Relaxed structures from a DFT study of an adatom of O on free-standing monolayer GeSe (puckered)

They can include metastable forms and reference structures, such as a clean host or a free molecule. Learned potentials proposed many of the starting structures, and made any amorphous part.

A slab (Ge50OSe50, charge -1, net moment 1 μB), relaxed in r2SCAN+rVV10:
101
Lattice="18.8253 0 0 0 23.1651 0 0 0 19" pbc="T T F"
Ge 7.577 9.227 7.672
Ge 11.287 9.204 7.671
Ge 0.005 9.275 7.67
Ge 3.813 9.265 7.668
Ge 15.027 9.25 7.672
Se 9.437 12.135 7.744
Ge 0.004 13.902 7.708
Ge 3.799 13.896 7.691
Ge 7.563 13.882 7.66
Ge 11.297 13.896 7.677
Ge 15.051 13.901 7.691
Ge 11.315 4.476 7.845
Ge 3.782 4.604 7.826
Ge 15.082 4.58 7.829
Ge 0.012 4.713 7.786
Se 5.683 7.525 7.824
Se 13.172 7.494 7.839
Se 1.908 7.562 7.816
Se 16.932 7.555 7.817
Se 1.898 12.171 7.774
Se 5.677 12.151 7.758
Se 13.176 12.163 7.771
Se 16.936 12.167 7.782
Se 5.694 16.749 7.843
Ge 7.529 18.534 7.838
Ge 7.513 4.473 7.857
Se 9.425 7.467 7.857
Se 1.915 16.718 7.873
Se 9.422 16.82 7.902
Se 13.15 16.792 7.87
Se 16.937 16.786 7.914
Ge 0.051 18.47 7.892
Ge 3.791 18.502 7.891
Ge 11.29 18.556 7.859
Se 1.852 2.989 8.034
Ge 15.048 18.543 7.966
Ge 7.45 23.134 8.034
Ge 11.326 23.123 8.019
Ge 15.141 23.079 8.027
Se 5.593 2.808 8.106
Se 9.413 2.765 8.081
Se 13.235 2.805 8.055
Se 17.018 2.969 8.056
Se 16.971 21.266 8.062
Se 9.388 21.439 8.102
Ge 3.617 23.112 8.112
Se 5.565 21.419 8.186
Se 13.213 21.387 8.156
Se 1.806 21.337 8.335
Ge 18.728 23.019 8.964
Se 0.007 9.879 10.119
Se 3.796 9.878 10.115
Se 7.562 9.863 10.11
Se 11.299 9.855 10.107
Se 15.047 9.869 10.118
Se 7.561 14.395 10.121
Se 11.289 14.407 10.139
Se 0.009 5.421 10.249
Se 3.795 5.361 10.25
Ge 1.904 11.6 10.227
Ge 5.69 11.596 10.217
Ge 9.433 11.596 10.206
Ge 13.162 11.589 10.227
Ge 16.934 11.595 10.234
Se 0.007 14.401 10.173
Se 3.811 14.401 10.156
Se 15.04 14.424 10.156
Se 7.533 5.232 10.257
Se 11.311 5.209 10.252
Se 15.062 5.319 10.253
Ge 9.43 6.932 10.327
Ge 5.705 7.028 10.3
Ge 13.151 6.989 10.313
Ge 1.938 7.108 10.299
Ge 16.901 7.09 10.299
Ge 1.921 16.119 10.309
Ge 9.417 16.123 10.328
Ge 16.939 16.127 10.341
Ge 5.682 16.155 10.287
Ge 13.168 16.166 10.303
Se 3.834 18.817 10.349
Se 7.537 19.014 10.319
Se 11.266 19.037 10.342
Se 15.25 0.603 10.415
Se 0.054 18.81 10.405
Ge 17.05 20.516 10.407
Se 11.335 0.543 10.459
Se 7.477 0.554 10.479
Se 3.559 0.655 10.505
Ge 13.318 2.234 10.522
Se 14.941 18.828 10.461
Ge 9.385 20.764 10.521
O 0.068 1.976 10.584
Ge 5.527 2.269 10.582
Ge 9.412 2.252 10.554
Ge 1.721 2.738 10.599
Ge 17.22 2.686 10.617
Ge 5.583 20.644 10.583
Ge 13.186 20.708 10.58
Ge 1.855 20.65 10.749
Se 18.435 22.314 11.34

A slab (Ge50OSe50, charge -1, net moment 1 μB), relaxed in r2SCAN+rVV10:
101
Lattice="18.8253 0 0 0 23.1651 0 0 0 19" pbc="T T F"
Se 16.839 3.339 7.806
Se 2.05 21.046 7.915
Ge 15.005 23.005 7.918
Ge 14.896 4.942 8.024
Ge 11.329 18.358 8.032
Ge 15.047 18.385 8.032
Ge 7.596 23.048 8.018
Ge 11.325 23.105 7.988
Se 13.129 3.057 8.086
Ge 0.143 4.716 8.109
Ge 11.169 4.696 8.069
Ge 15.018 9.331 8.146
Ge 0.022 13.885 8.129
Ge 15.065 13.858 8.145
Ge 7.59 18.408 8.073
Ge 0.004 18.532 8.091
Ge 3.811 18.605 8.128
Se 5.802 21.246 8.088
Se 13.158 21.327 8.142
Se 9.502 21.354 8.142
Ge 3.831 22.925 8.051
Se 9.334 2.91 8.199
Ge 7.355 4.545 8.169
Se 16.931 7.619 8.232
Ge 7.447 9.247 8.197
Ge 0.024 9.331 8.161
Ge 3.797 9.313 8.193
Ge 11.197 9.317 8.209
Ge 3.771 13.933 8.161
Ge 7.528 13.936 8.2
Ge 11.271 13.85 8.159
Se 9.47 16.645 8.219
Se 13.193 16.618 8.173
Se 5.714 16.703 8.199
Se 16.968 16.721 8.194
Se 1.909 16.85 8.212
Se 16.886 21.326 8.18
Ge 3.56 4.395 8.319
Se 1.914 7.624 8.288
Se 9.337 7.55 8.324
Se 13.106 7.624 8.292
Se 9.376 12.143 8.3
Se 13.175 12.129 8.269
Se 16.968 12.147 8.273
Se 1.905 12.171 8.296
Se 5.643 12.218 8.312
Se 5.527 2.763 8.361
Se 5.591 7.507 8.358
Ge 18.754 23.102 8.405
Se 1.642 2.752 8.691
Ge 17.162 1.634 9.542
Se 15.04 0.682 10.34
Ge 1.928 20.817 10.32
Se 11.362 0.614 10.417
Se 3.811 0.162 10.498
Se 7.618 0.43 10.479
Ge 13.167 2.431 10.515
Se 11.245 5.207 10.544
Se 15.044 5.262 10.5
Se 7.626 19.041 10.505
Se 11.349 19.01 10.475
Se 15.026 18.956 10.466
Se 18.822 19.133 10.549
Ge 9.4 2.239 10.627
Se 7.463 5.137 10.617
Se 18.795 5.404 10.555
Se 0.003 9.865 10.627
Se 3.77 9.902 10.649
Se 7.484 9.874 10.644
Se 15.051 9.871 10.608
Se 11.315 14.411 10.611
Se 15.09 14.444 10.594
Se 0.029 14.512 10.568
Se 3.766 14.55 10.601
Se 3.89 19.066 10.598
Ge 9.483 20.75 10.603
Ge 13.211 20.72 10.6
Ge 16.869 20.798 10.644
Ge 5.722 20.873 10.581
Se 3.69 5.195 10.697
Ge 13.13 6.946 10.728
Ge 1.885 7.031 10.748
Ge 16.89 7.057 10.684
Se 11.256 9.87 10.659
Ge 13.156 11.592 10.729
Ge 16.944 11.592 10.732
Se 7.547 14.486 10.655
Ge 9.453 16.179 10.697
Ge 13.19 16.155 10.656
Ge 16.953 16.211 10.655
Ge 1.892 16.28 10.667
Ge 5.674 16.277 10.652
Ge 5.541 1.926 10.757
Ge 5.592 6.873 10.804
Ge 9.328 6.886 10.756
Ge 1.883 11.61 10.754
Ge 5.642 11.633 10.768
Ge 9.366 11.603 10.756
Se 0.303 22.82 10.848
O 17.897 2.516 10.895
Ge 0.859 2.258 11.194

A slab (Ge50OSe50, charge -1, net moment 1 μB), relaxed in r2SCAN+rVV10:
101
Lattice="18.8253 0 0 0 23.1651 0 0 0 19" pbc="T T F"
Ge 11.284 9.243 7.533
Ge 15.057 9.23 7.547
Ge 7.55 9.257 7.544
Ge 11.303 13.852 7.547
Ge 0.008 9.232 7.554
Ge 3.775 9.243 7.556
Se 9.42 12.12 7.61
Se 13.184 12.11 7.63
Ge 3.781 13.926 7.632
Ge 7.538 13.888 7.573
Ge 15.05 13.869 7.58
Ge 7.541 4.511 7.715
Ge 11.285 4.502 7.717
Ge 0.005 4.641 7.708
Ge 3.831 4.625 7.708
Ge 15.017 4.592 7.699
Se 1.892 7.504 7.716
Se 5.667 7.53 7.698
Se 9.411 7.508 7.697
Se 13.167 7.512 7.688
Se 16.949 7.502 7.705
Se 1.888 12.191 7.696
Se 5.645 12.159 7.663
Se 16.947 12.155 7.676
Ge 18.822 13.921 7.655
Se 1.894 16.725 7.842
Se 5.68 16.762 7.795
Se 9.43 16.791 7.817
Se 13.164 16.798 7.801
Ge 7.532 18.513 7.801
Ge 11.286 18.535 7.801
Se 16.928 2.924 7.901
Se 1.925 2.954 7.884
Se 16.916 16.753 7.872
Ge 0.025 18.464 7.875
Ge 3.77 18.525 7.939
Se 5.645 2.835 7.979
Se 9.41 2.782 7.973
Se 13.185 2.819 7.975
Ge 15.056 18.526 7.967
Ge 7.436 23.08 7.988
Ge 11.317 23.088 7.959
Ge 15.104 23.106 8.002
Se 9.387 21.408 8.079
Se 13.223 21.375 8.144
Ge 3.631 23.032 8.134
Ge 0.092 23.161 8.058
Se 5.563 21.361 8.226
Se 17.032 21.461 8.236
Se 1.766 21.411 8.656
Se 11.288 9.847 9.975
Se 15.058 9.83 9.991
Se 0.006 9.852 9.998
Se 3.774 9.85 9.999
Se 7.543 9.865 9.986
Se 11.296 14.345 10.011
Se 7.545 14.369 10.026
Se 15.017 14.357 10.046
Se 0.002 5.298 10.144
Se 3.803 5.328 10.133
Se 7.545 5.283 10.114
Se 11.29 5.272 10.113
Se 15.037 5.315 10.116
Ge 1.891 11.579 10.136
Ge 5.66 11.586 10.114
Ge 9.42 11.601 10.074
Ge 13.174 11.562 10.09
Ge 16.936 11.566 10.122
Se 3.8 14.414 10.099
Se 18.816 14.375 10.125
Ge 1.898 7.029 10.194
Ge 5.691 7.041 10.173
Ge 9.42 7.005 10.17
Ge 13.149 7.026 10.162
Ge 16.931 7.026 10.182
Ge 9.417 16.058 10.236
Ge 13.165 16.103 10.221
Ge 5.651 16.196 10.244
Ge 1.899 16.117 10.274
Ge 16.911 16.077 10.297
Se 7.567 18.944 10.292
Se 11.256 18.989 10.293
Se 7.516 0.59 10.41
Se 11.304 0.571 10.39
Se 15.11 0.653 10.402
Se 0.024 0.967 10.404
Ge 16.9 2.542 10.397
Ge 1.931 2.594 10.386
Se 18.782 18.666 10.379
Se 3.818 18.751 10.387
Se 3.746 0.751 10.481
Ge 9.412 2.296 10.457
Ge 13.18 2.321 10.46
Ge 5.677 2.386 10.474
Se 14.897 18.782 10.471
Ge 9.381 20.706 10.498
Ge 5.555 20.513 10.624
Ge 17.111 20.528 10.575
Ge 13.168 20.641 10.57
Ge 1.265 20.79 11.196
O 18.383 21.434 11.467

A slab (Ge50OSe50, charge -1, net moment 1 μB), relaxed in HSE06:
101
Lattice="18.9911 0 0 0 23.0254 0 0 0 19" pbc="T T F"
Ge 3.84 9.213 7.644
Ge 7.637 9.175 7.643
Ge 11.378 9.15 7.638
Ge 15.148 9.196 7.643
Ge 18.988 9.222 7.644
Ge 7.616 13.795 7.644
Se 9.509 12.048 7.695
Se 1.905 12.081 7.731
Se 5.717 12.059 7.713
Se 13.283 12.074 7.721
Se 17.076 12.078 7.736
Ge 3.824 13.808 7.677
Ge 11.387 13.809 7.658
Ge 15.172 13.813 7.672
Ge 18.987 13.816 7.696
Ge 7.573 4.43 7.827
Ge 11.408 4.429 7.814
Ge 15.209 4.548 7.805
Ge 3.814 4.581 7.805
Ge 0.009 4.704 7.757
Se 9.5 7.412 7.803
Se 13.279 7.437 7.788
Se 1.919 7.506 7.768
Se 5.727 7.47 7.774
Se 17.071 7.499 7.764
Se 1.925 16.585 7.842
Se 5.73 16.626 7.816
Se 13.253 16.662 7.839
Ge 7.585 18.408 7.831
Ge 11.377 18.429 7.848
Se 9.493 16.69 7.867
Se 17.075 16.654 7.884
Ge 0.042 18.335 7.889
Ge 3.813 18.379 7.902
Se 9.488 2.716 8.041
Se 13.347 2.76 8.016
Se 1.865 2.974 7.987
Se 17.171 2.952 8.011
Ge 15.167 18.412 7.962
Ge 15.265 22.908 8.018
Ge 7.501 22.97 8.021
Ge 11.414 22.96 8.002
Se 5.636 2.77 8.071
Se 17.107 21.074 8.068
Se 13.317 21.216 8.124
Se 9.459 21.273 8.067
Ge 3.635 22.949 8.113
Se 5.598 21.25 8.165
Se 1.802 21.173 8.352
Ge 18.858 22.837 8.988
Se 3.822 9.801 10.094
Se 7.621 9.788 10.083
Se 11.388 9.781 10.077
Se 15.169 9.793 10.092
Se 18.988 9.803 10.095
Se 3.837 14.28 10.146
Se 7.618 14.277 10.108
Se 11.375 14.286 10.125
Se 15.158 14.302 10.141
Se 7.595 5.192 10.222
Se 11.402 5.166 10.216
Se 3.825 5.328 10.227
Se 15.185 5.281 10.225
Se -0.001 5.394 10.223
Ge 5.752 6.992 10.249
Ge 17.034 7.062 10.246
Ge 1.911 11.527 10.184
Ge 5.734 11.522 10.172
Ge 9.507 11.526 10.157
Ge 13.266 11.517 10.178
Ge 17.072 11.522 10.188
Se 18.988 14.28 10.165
Ge 9.507 6.891 10.273
Ge 13.256 6.949 10.262
Ge 1.954 7.081 10.251
Ge 1.931 16 10.28
Ge 5.719 16.045 10.26
Ge 9.489 16.007 10.294
Ge 17.074 16.007 10.311
Ge 13.272 16.051 10.272
Se 7.596 18.861 10.313
Se 11.354 18.887 10.331
Se 11.423 0.505 10.44
Se 15.367 0.58 10.392
Se 0.045 18.628 10.408
Se 3.863 18.656 10.365
Ge 17.192 20.322 10.406
Se 7.54 0.522 10.462
Se 3.602 0.641 10.496
O 0.075 1.95 10.547
Ge 5.578 2.247 10.549
Ge 9.49 2.217 10.516
Ge 13.427 2.202 10.484
Ge 1.722 2.733 10.548
Se 15.056 18.67 10.461
Ge 9.458 20.621 10.489
Ge 17.408 2.694 10.567
Ge 5.627 20.491 10.565
Ge 13.285 20.562 10.551
Ge 1.839 20.483 10.76
Se 18.561 22.117 11.362

A slab (Ge50OSe50, charge -1, net moment 1 μB), relaxed in HSE06:
101
Lattice="18.9911 0 0 0 23.0254 0 0 0 19" pbc="T T F"
Se 16.98 3.321 7.812
Se 2.098 20.847 7.866
Ge 15.133 22.804 7.876
Ge 15.029 4.941 8.029
Ge 11.434 18.2 8.039
Ge 15.185 18.241 8.039
Ge 3.895 22.722 8.029
Ge 7.68 22.862 8.011
Ge 11.432 22.927 7.977
Se 13.242 3.053 8.055
Ge 0.134 4.691 8.117
Ge 11.257 4.674 8.069
Ge 0.025 13.781 8.136
Ge 7.666 18.255 8.086
Ge 0.012 18.375 8.066
Ge 3.847 18.465 8.12
Se 5.878 21.046 8.063
Se 13.27 21.138 8.128
Se 9.6 21.173 8.131
Se 9.411 2.872 8.176
Ge 7.409 4.498 8.168
Se 17.081 7.57 8.215
Ge 7.515 9.196 8.204
Ge 0.03 9.281 8.171
Ge 3.832 9.258 8.2
Ge 11.288 9.269 8.215
Ge 15.149 9.283 8.156
Ge 3.813 13.839 8.171
Ge 11.376 13.758 8.178
Ge 15.201 13.754 8.153
Ge 7.595 13.85 8.219
Se 5.777 16.548 8.194
Se 9.565 16.481 8.206
Se 13.32 16.466 8.159
Se 17.119 16.571 8.169
Se 1.932 16.698 8.188
Se 17.032 21.141 8.157
Ge 3.576 4.343 8.33
Se 5.645 7.453 8.34
Se 9.416 7.493 8.31
Se 1.935 7.566 8.272
Se 13.213 7.571 8.263
Se 13.296 12.024 8.254
Se 17.121 12.038 8.255
Se 1.928 12.07 8.278
Se 5.696 12.121 8.297
Se 9.462 12.052 8.285
Se 5.564 2.711 8.357
Ge 18.903 22.932 8.374
Se 1.626 2.712 8.696
Ge 17.303 1.593 9.508
Se 15.176 0.646 10.282
Ge 1.939 20.638 10.264
Se 11.475 0.592 10.398
Se 3.875 0.067 10.48
Se 7.699 0.374 10.47
Ge 13.293 2.415 10.473
Se 11.339 5.157 10.544
Se 15.158 5.252 10.505
Se 11.458 18.835 10.484
Se 15.167 18.791 10.477
Se 7.707 18.868 10.516
Se 0.002 18.967 10.526
Ge 9.489 2.208 10.598
Se 7.527 5.086 10.612
Se 18.96 5.375 10.559
Se 0.009 9.784 10.639
Se 15.183 9.786 10.622
Se 11.426 14.285 10.634
Se 15.233 14.318 10.605
Se 0.034 14.387 10.577
Se 3.802 14.429 10.616
Ge 13.318 16.032 10.646
Ge 17.108 16.088 10.634
Ge 1.914 16.159 10.649
Ge 5.73 16.157 10.648
Se 3.92 18.918 10.597
Ge 13.33 20.547 10.59
Ge 9.571 20.578 10.595
Ge 17.038 20.644 10.626
Ge 5.771 20.73 10.562
Ge 5.601 1.856 10.743
Se 3.723 5.157 10.697
Ge 9.405 6.836 10.74
Ge 13.228 6.924 10.702
Ge 1.903 6.995 10.732
Ge 17.037 7.036 10.668
Se 3.807 9.824 10.658
Se 7.552 9.801 10.652
Se 11.353 9.796 10.667
Ge 1.907 11.534 10.738
Ge 9.45 11.535 10.741
Ge 13.27 11.515 10.715
Ge 17.094 11.509 10.717
Se 7.619 14.36 10.681
Ge 9.541 16.056 10.689
Ge 5.644 6.829 10.784
Ge 5.695 11.56 10.754
Se 0.337 22.613 10.811
O 18.027 2.427 10.893
Ge 0.821 2.236 11.188

A slab (Ge50OSe50, charge -2), relaxed in r2SCAN+rVV10:
101
Lattice="18.8253 0 0 0 23.1651 0 0 0 19" pbc="T T F"
Ge 7.529 9.263 7.322
Ge 11.295 9.264 7.323
Se 9.412 12.076 7.317
Ge 7.53 13.854 7.307
Ge 11.293 13.854 7.306
Ge -0.001 9.239 7.388
Ge 3.753 9.241 7.362
Ge 15.071 9.241 7.362
Se 5.607 12.157 7.398
Se 13.217 12.156 7.397
Ge 3.76 13.958 7.438
Ge 15.064 13.957 7.438
Se 5.643 7.523 7.505
Se 9.412 7.531 7.484
Se 13.181 7.524 7.505
Se 1.869 12.226 7.508
Se 16.955 12.225 7.508
Ge -0.001 13.997 7.523
Ge 7.535 4.497 7.589
Ge 11.29 4.497 7.59
Ge -0.001 4.615 7.631
Ge 3.796 4.588 7.609
Ge 15.028 4.587 7.61
Se 1.872 7.503 7.556
Se 16.952 7.503 7.557
Se 5.688 16.751 7.577
Se 9.412 16.782 7.608
Se 13.136 16.751 7.578
Ge 7.536 18.507 7.628
Ge 11.288 18.507 7.629
Se 1.858 16.822 7.782
Se 16.967 16.822 7.783
Ge 3.783 18.524 7.805
Ge 15.042 18.524 7.806
Se 5.636 2.829 7.905
Se 9.412 2.785 7.891
Se 13.188 2.829 7.906
Se 1.899 2.917 7.859
Se 16.925 2.917 7.86
Ge 7.447 23.095 7.934
Ge 11.378 23.094 7.934
Se 9.412 21.443 8.003
Ge 0 18.62 8.059
Ge 3.607 23.025 8.115
Ge 15.216 23.026 8.115
Se 5.571 21.386 8.177
Se 13.253 21.385 8.178
Ge 0 23.038 8.169
Se 1.803 21.386 8.703
Se 17.022 21.386 8.699
Se 7.53 9.893 9.747
Se 11.293 9.893 9.747
Se -0.001 9.891 9.82
Se 3.765 9.875 9.79
Se 15.059 9.876 9.791
Ge 9.412 11.65 9.79
Se 7.54 14.297 9.756
Se 11.284 14.297 9.756
Ge 1.892 11.615 9.938
Ge 5.652 11.618 9.854
Ge 13.172 11.619 9.854
Ge 16.933 11.615 9.938
Se 3.813 14.406 9.898
Se 15.011 14.406 9.898
Se -0.001 5.348 10.045
Se 7.545 5.343 9.958
Se 11.279 5.343 9.958
Se 3.797 5.37 10.006
Se 15.027 5.37 10.007
Ge 1.896 7.074 10.041
Ge 5.681 7.089 9.986
Ge 9.412 7.076 9.964
Ge 13.143 7.089 9.986
Ge 16.928 7.074 10.041
Se 0 14.407 9.995
Ge 9.412 15.975 10.01
Ge 5.666 16.169 10.022
Ge 13.158 16.169 10.023
Se 7.592 18.908 10.13
Se 11.232 18.908 10.13
Ge 1.909 16.143 10.187
Ge 16.916 16.141 10.189
Se 3.913 18.645 10.25
Se 14.91 18.645 10.251
Se 7.522 0.615 10.354
Se 11.302 0.615 10.353
Ge 9.412 2.327 10.383
Ge 5.683 2.409 10.406
Ge 13.142 2.409 10.407
Ge 1.923 2.609 10.371
Ge 16.901 2.608 10.373
Ge 9.412 20.647 10.388
Se 3.757 0.776 10.456
Se 15.068 0.775 10.457
Se 0 1.012 10.46
Ge 5.6 20.452 10.54
Ge 13.223 20.452 10.541
Se -0.001 18.625 10.561
Ge 1.554 20.666 11.256
Ge 17.268 20.666 11.252
O -0.001 21.477 11.694

A slab (Ge50OSe50, charge -2), relaxed in r2SCAN+rVV10:
101
Lattice="18.8253 0 0 0 23.1651 0 0 0 19" pbc="T T F"
Se 16.837 3.42 7.767
Ge 14.874 4.987 8.029
Ge 15.009 22.969 8.025
Se 13.112 3.081 8.127
Ge 0.17 4.732 8.124
Ge 11.136 4.691 8.11
Ge 11.298 23.087 8.117
Ge 7.339 4.528 8.236
Se 16.954 7.636 8.239
Ge 15.03 9.344 8.175
Ge 0.041 9.355 8.205
Ge 11.286 13.816 8.231
Ge 15.076 13.865 8.243
Ge 11.329 18.346 8.201
Ge 7.607 18.351 8.239
Ge 15.036 18.398 8.212
Se 9.314 2.897 8.3
Se 9.322 7.607 8.349
Se 13.109 7.646 8.295
Se 1.93 7.651 8.321
Ge 7.433 9.302 8.255
Ge 3.8 9.355 8.251
Ge 11.198 9.363 8.258
Se 9.395 12.115 8.327
Se 13.205 12.111 8.314
Ge 0.017 13.946 8.28
Ge 3.765 14.035 8.332
Ge 7.537 13.982 8.331
Se 5.754 16.643 8.323
Se 13.194 16.617 8.319
Se 9.479 21.34 8.326
Se 13.134 21.32 8.287
Ge 7.536 22.998 8.251
Ge 3.571 4.375 8.377
Se 5.587 7.548 8.406
Se 1.907 12.245 8.407
Se 16.984 12.169 8.35
Se 5.618 12.29 8.396
Se 9.501 16.615 8.378
Se 16.96 16.76 8.38
Se 1.867 16.888 8.421
Ge 3.779 18.645 8.423
Ge 18.815 18.612 8.393
Se 2.085 20.977 8.441
Se 5.779 21.193 8.434
Se 16.861 21.285 8.356
Ge 3.809 22.877 8.393
Se 5.532 2.75 8.49
Ge 18.747 23.05 8.527
Se 1.645 2.754 8.728
Ge 17.142 1.672 9.482
Se 15.031 0.735 10.399
Se 11.364 0.646 10.525
Se 15.051 5.285 10.505
Ge 13.17 2.463 10.564
Se 11.237 5.259 10.569
Se 18.804 5.43 10.569
Se 15.069 9.846 10.642
Se 11.355 19.005 10.642
Se 14.989 18.957 10.645
Se 7.624 0.464 10.68
Ge 9.4 2.264 10.743
Se 3.687 5.22 10.746
Se 7.468 5.191 10.666
Ge 13.139 6.979 10.729
Ge 16.899 7.073 10.689
Se 0.013 9.865 10.676
Se 3.768 9.929 10.707
Se 7.474 9.914 10.701
Se 11.268 9.862 10.708
Se 11.35 14.321 10.697
Se 15.085 14.401 10.7
Se 0.005 14.511 10.726
Se 7.7 18.957 10.693
Ge 13.198 20.734 10.75
Se 3.813 0.298 10.792
O 17.856 2.589 10.827
Ge 5.584 6.904 10.848
Ge 9.329 6.943 10.778
Ge 1.886 7.052 10.78
Ge 1.879 11.624 10.841
Ge 9.373 11.635 10.783
Ge 13.172 11.567 10.772
Ge 16.946 11.577 10.795
Ge 5.637 11.676 10.837
Se 7.594 14.387 10.783
Se 3.759 14.597 10.781
Ge 9.474 16.063 10.848
Ge 13.185 16.092 10.786
Ge 16.925 16.2 10.822
Ge 5.671 16.345 10.786
Ge 9.493 20.728 10.779
Ge 16.829 20.8 10.843
Ge 5.557 2.006 10.931
Ge 1.872 16.311 10.856
Se 3.993 18.776 10.88
Se 18.744 19.123 10.852
Ge 5.739 20.629 10.904
Ge 1.912 20.89 10.908
Se 0.197 22.888 10.986
Ge 0.787 2.28 11.233

A slab (Ge50OSe50), relaxed in r2SCAN+rVV10:
101
Lattice="18.8253 0 0 0 23.1651 0 0 0 19" pbc="T T F"
Ge 18.685 22.875 7.269
Se 16.827 21.054 7.502
Ge 15.073 22.919 7.589
Ge 0.011 18.383 7.653
Ge 15.009 18.391 7.689
Ge 11.285 0.008 7.839
Ge 0.01 13.82 7.815
Ge 15.034 13.824 7.824
Se 16.915 16.679 7.819
Ge 11.264 18.435 7.779
Ge 3.764 18.49 7.78
Ge 7.511 18.505 7.828
Se 1.866 21.33 7.778
Se 13.113 21.361 7.843
Ge 3.648 0.016 7.923
Ge 7.491 0.035 7.92
Ge 15.041 9.223 7.939
Ge 0.014 9.275 7.948
Ge 3.8 13.816 7.853
Ge 7.541 13.833 7.883
Ge 11.269 13.842 7.874
Se 1.933 16.691 7.866
Se 13.111 16.671 7.921
Se 13.252 2.889 8.001
Se 17.052 2.991 8.036
Ge 7.481 4.566 8.038
Ge 11.301 4.587 7.98
Ge 15.096 4.66 8.014
Ge 11.299 9.148 7.959
Ge 7.576 9.173 7.965
Ge 3.819 9.26 7.963
Se 1.905 12.097 8.01
Se 5.683 12.087 8.039
Se 9.406 12.1 8.045
Se 13.143 12.108 8.008
Se 16.936 12.105 7.989
Se 9.368 16.749 7.973
Se 5.648 16.771 7.99
Se 5.591 21.492 7.983
Se 9.392 21.469 7.969
Se 9.405 2.859 8.095
Ge 3.712 4.564 8.105
Ge 0.119 4.717 8.101
Se 9.433 7.411 8.149
Se 13.2 7.442 8.138
Se 5.671 7.484 8.12
Se 16.951 7.539 8.104
Se 1.915 7.566 8.103
Se 5.591 2.841 8.215
Se 1.808 2.882 8.482
O 18.461 0.184 9.022
Ge 17.426 1.371 9.794
Ge 16.975 20.748 10.019
Se 15.228 0.344 10.112
Se 15.069 19.045 10.132
Se 18.803 18.972 10.081
Se 18.823 14.469 10.247
Se 3.688 19.145 10.226
Se 11.292 19.076 10.225
Ge 1.753 20.833 10.238
Se 11.397 0.54 10.311
Se 3.773 14.451 10.293
Se 7.522 14.466 10.331
Se 11.268 14.455 10.324
Se 15.049 14.452 10.263
Ge 1.888 16.196 10.338
Ge 16.93 16.197 10.303
Se 7.506 19.133 10.269
Ge 13.196 20.763 10.304
Se 3.622 0.436 10.435
Se 7.535 0.492 10.403
Ge 13.352 2.213 10.401
Se 11.348 5.082 10.449
Se 7.558 9.809 10.406
Se 11.306 9.813 10.389
Se 0.001 9.87 10.395
Se 3.791 9.861 10.412
Se 15.049 9.868 10.375
Ge 5.638 16.192 10.443
Ge 9.397 16.196 10.439
Ge 13.16 16.176 10.387
Ge 9.413 20.824 10.409
Ge 5.586 20.856 10.418
Ge 9.444 2.232 10.532
Se 7.535 5.145 10.488
Se 15.121 5.168 10.457
Se 3.784 5.306 10.514
Se 0.018 5.375 10.514
Ge 9.429 11.544 10.506
Ge 1.9 11.595 10.484
Ge 5.694 11.566 10.506
Ge 13.156 11.579 10.474
Ge 16.931 11.603 10.462
Ge 5.56 2.125 10.638
Ge 9.454 6.826 10.606
Ge 13.203 6.853 10.597
Ge 5.708 6.964 10.586
Ge 16.921 7.026 10.572
Ge 1.918 7.079 10.579
Ge 2.043 2.504 10.961
Se 18.544 1.854 11.731

A slab (Ge50OSe50), relaxed in HSE06:
101
Lattice="18.9911 0 0 0 23.0254 0 0 0 19" pbc="T T F"
Ge 18.834 22.693 7.267
Se 16.961 20.87 7.504
Ge 15.209 22.754 7.603
Ge 0.01 18.268 7.672
Ge 15.14 18.266 7.702
Ge 0.011 13.742 7.822
Ge 15.165 13.748 7.833
Se 17.065 16.556 7.808
Ge 11.364 18.32 7.798
Ge 3.802 18.378 7.793
Ge 7.58 18.396 7.845
Se 1.888 21.17 7.799
Ge 11.389 0.022 7.876
Ge 3.837 13.74 7.86
Ge 7.61 13.754 7.89
Ge 11.367 13.765 7.884
Se 13.218 16.545 7.913
Se 1.955 16.576 7.852
Se 13.228 21.218 7.864
Ge 3.677 0.015 7.959
Ge 7.554 0.053 7.964
Se 13.373 2.887 8.02
Ge 11.398 4.577 8.016
Ge 7.643 9.127 7.986
Ge 11.394 9.105 7.973
Ge 0.018 9.24 7.964
Ge 3.858 9.22 7.981
Ge 15.172 9.185 7.954
Se 1.925 12.017 7.995
Se 5.736 12.006 8.024
Se 9.488 12.018 8.032
Se 13.258 12.029 7.994
Se 17.086 12.024 7.974
Se 9.451 16.636 7.972
Se 5.706 16.657 7.981
Se 9.477 21.348 7.987
Se 5.641 21.36 8.001
Se 9.489 2.838 8.116
Se 17.211 3.005 8.061
Ge 7.546 4.549 8.076
Ge 0.125 4.736 8.132
Ge 15.227 4.668 8.05
Se 5.724 7.438 8.129
Se 13.312 7.399 8.136
Se 1.937 7.527 8.101
Se 17.1 7.502 8.102
Se 5.636 2.827 8.243
Ge 3.752 4.57 8.151
Se 9.517 7.361 8.158
Se 1.83 2.9 8.504
O 18.579 0.169 8.998
Ge 17.577 1.367 9.789
Ge 17.11 20.586 10.022
Se 15.381 0.341 10.118
Se 18.967 18.819 10.107
Se 11.391 18.944 10.247
Se 15.195 18.885 10.152
Se 3.732 18.993 10.247
Se 11.508 0.538 10.345
Se 0 14.37 10.257
Se 3.809 14.352 10.303
Se 7.59 14.362 10.341
Se 11.365 14.35 10.338
Se 15.182 14.351 10.275
Ge 1.907 16.101 10.324
Ge 17.081 16.098 10.292
Se 7.576 19.008 10.289
Ge 13.314 20.62 10.322
Ge 1.785 20.673 10.256
Se 7.6 0.483 10.446
Ge 13.475 2.216 10.415
Se 0.003 9.817 10.412
Se 3.828 9.808 10.429
Se 7.625 9.755 10.426
Se 11.405 9.76 10.402
Se 15.181 9.814 10.391
Ge 17.079 11.551 10.45
Ge 5.693 16.093 10.434
Ge 9.48 16.093 10.437
Ge 13.272 16.074 10.379
Ge 5.634 20.727 10.432
Ge 9.495 20.701 10.422
Se 3.653 0.43 10.465
Se 7.604 5.12 10.523
Se 11.448 5.057 10.484
Se 15.244 5.173 10.49
Se 0.023 5.38 10.545
Ge 1.92 11.544 10.472
Ge 5.747 11.515 10.495
Ge 9.513 11.492 10.496
Ge 13.271 11.527 10.463
Ge 9.53 2.229 10.552
Se 3.818 5.296 10.559
Ge 9.536 6.801 10.618
Ge 13.312 6.846 10.602
Ge 5.761 6.948 10.599
Ge 17.073 7.029 10.574
Ge 1.937 7.081 10.584
Ge 5.603 2.115 10.664
Ge 2.041 2.507 10.98
Se 18.706 1.818 11.733
